Relaxed point defects in WN (Pm-3m)

Each is one defect in a periodic cell, named by the atoms that it adds and removes. Nearby atoms may have rearranged, and its site needn't be the most stable one. Unless it was free, the lattice is the bulk crystal's, which may come from another functional.

One N vacancy (N35W36), relaxed in r2SCAN:
71
Lattice="4.1006 8.2012 4.1006 4.1006 4.1006 -8.2012 -8.2012 4.1006 4.1006" pbc="T T T"
W 4.123 6.144 -6.157
W 2.048 2.075 -4.092
N 2.05 4.109 -4.109
N -0.011 6.157 -4.102
W 2.051 6.162 -4.109
N 4.099 6.155 -4.103
N 2.044 8.203 -4.096
N 4.101 10.252 -4.101
W 6.149 10.267 -4.09
N 0 4.101 -2.05
W 2.052 4.094 -2.073
W -4.071 6.162 -2.06
W -0.029 6.16 -2.06
W 4.095 6.152 -2.052
N -4.089 8.203 -2.057
N -0.009 8.201 -2.057
W 2.056 8.198 -2.05
W -0.032 10.24 -2.063
W 4.102 10.251 -2.051
N 0 12.302 -2.05
W 2.047 12.308 -2.071
N 4.102 12.303 -2.052
W 6.148 12.308 -2.059
W 0.029 2.041 -2.041
W -2.052 4.107 -2.028
W -2.053 8.197 -1.959
N 4.099 8.202 -2.048
W -2.047 12.296 -2.029
N 0.011 2.044 0.001
N -2.05 4.092 0.008
N 2.051 4.116 -0.001
W -2.048 6.126 -0.008
N 0.003 6.148 -0.002
N -4.101 6.151 0
W 2.05 6.173 -0.001
N -2.05 8.202 0.012
N 2.05 8.201 0
W 2.051 10.23 0.001
W -2.045 10.273 -0.005
N 0.002 10.253 -0.003
N 4.098 10.254 0.002
N -2.047 12.311 0.003
N 2.05 12.287 0.001
W 2.053 14.255 -0.001
N 0.01 14.36 0
N -4.099 8.199 2.046
N 0.001 8.201 2.048
W -2.046 12.306 2.041
N -4.112 4.099 2.057
W -2.047 4.094 2.059
N -0.002 4.099 2.052
W -4.13 6.14 2.06
W -0.001 6.151 2.051
W -2.054 8.197 2.059
W 2.045 8.204 2.05
N 4.109 8.202 2.057
W 0.005 10.25 2.052
N -0.002 12.304 2.054
N -4.11 6.143 4.1
W -2.049 6.136 4.09
W -6.154 6.248 4.102
N -2.053 8.192 4.098
N 2.057 8.2 4.096
W -2.055 10.23 4.105
N 0.001 10.248 4.103
W 2.05 10.241 4.109
N -4.102 10.25 4.103
N -2.051 12.301 4.088
W -2.047 12.306 6.059
W -4.069 10.263 6.164
W -0.022 10.258 6.157
